Relaxed structures from a DFT study of the gas-phase reaction CH3CH2SH + Si(OH)3(Si(OH)3) → SiH(OH)3 + Si(OH)3(SCH2CH3); second reactant: a molecular model of an oxygen vacancy, surface modeled: silica

They can include metastable forms and fragments. Learned potentials proposed many of the starting structures.

A free molecule (2 C, 8 H, 3 O, 1 S and 1 Si atoms, singlet), relaxed in ωB97X-D3(BJ):
15
pbc="F F F"
C -1.967 -0.623 -0.225
H -2.865 -0.483 -0.85
H -2.211 -1.335 0.578
H -1.184 -1.078 -0.85
C -1.511 0.712 0.348
H -2.303 1.169 0.959
H -1.252 1.423 -0.448
S -0.083 0.58 1.475
Si 1.454 0.084 0.123
O 2.864 0.35 0.915
H 2.94 1.18 1.396
O 1.221 0.985 -1.224
H 1.602 0.635 -2.036
O 1.509 -1.468 -0.399
H 1.788 -2.131 0.24

The products' complex (2 C, 12 H, 6 O, 1 S and 2 Si atoms, singlet), relaxed in ωB97X-D3(BJ):
23
pbc="F F F"
C -2.423 -2.108 -1.068
H -1.568 -2.442 -1.676
H -3.287 -1.968 -1.738
H -2.664 -2.912 -0.355
C -2.107 -0.811 -0.337
H -2.97 -0.473 0.255
H -1.855 -0.004 -1.039
S -0.753 -0.952 0.877
H -0.641 2.297 1.93
O 2.242 -0.958 0.536
H 2.23 -0.133 1.061
Si 0.922 -1.203 -0.374
O 1.083 -2.638 -1.143
H 1.422 -3.373 -0.621
O 0.713 -0.102 -1.592
H 1.206 -0.266 -2.404
Si 0.656 2.545 1.277
O 0.664 2.43 -0.338
H 0.635 1.58 -0.809
O 1.785 1.461 1.856
H 1.894 1.457 2.813
O 1.057 4.076 1.697
H 1.759 4.498 1.191

The reactants' complex (2 C, 12 H, 6 O, 1 S and 2 Si atoms, singlet), relaxed in ωB97X-D3(BJ):
23
pbc="F F F"
C -2.518 -0.019 -0.805
H -3.441 0.454 -1.174
H -2.612 -1.112 -0.905
H -1.684 0.302 -1.447
C -2.252 0.349 0.647
H -3.078 0.02 1.296
H -1.345 -0.15 1.015
S -2.13 2.137 0.94
H -1.285 2.41 -0.069
O 0.911 -1.285 -1.82
H 0.682 -2.085 -2.307
Si 1.259 -1.424 -0.214
O 0.037 -2.296 0.462
H 0.278 -2.826 1.229
O 2.634 -2.268 0.111
H 3.434 -1.731 0.162
Si 1.544 0.802 0.393
O 0.937 1.34 1.808
H 0.036 1.707 1.804
O 0.897 1.746 -0.801
H 0.934 1.349 -1.68
O 3.187 0.89 0.49
H 3.573 1.688 0.868
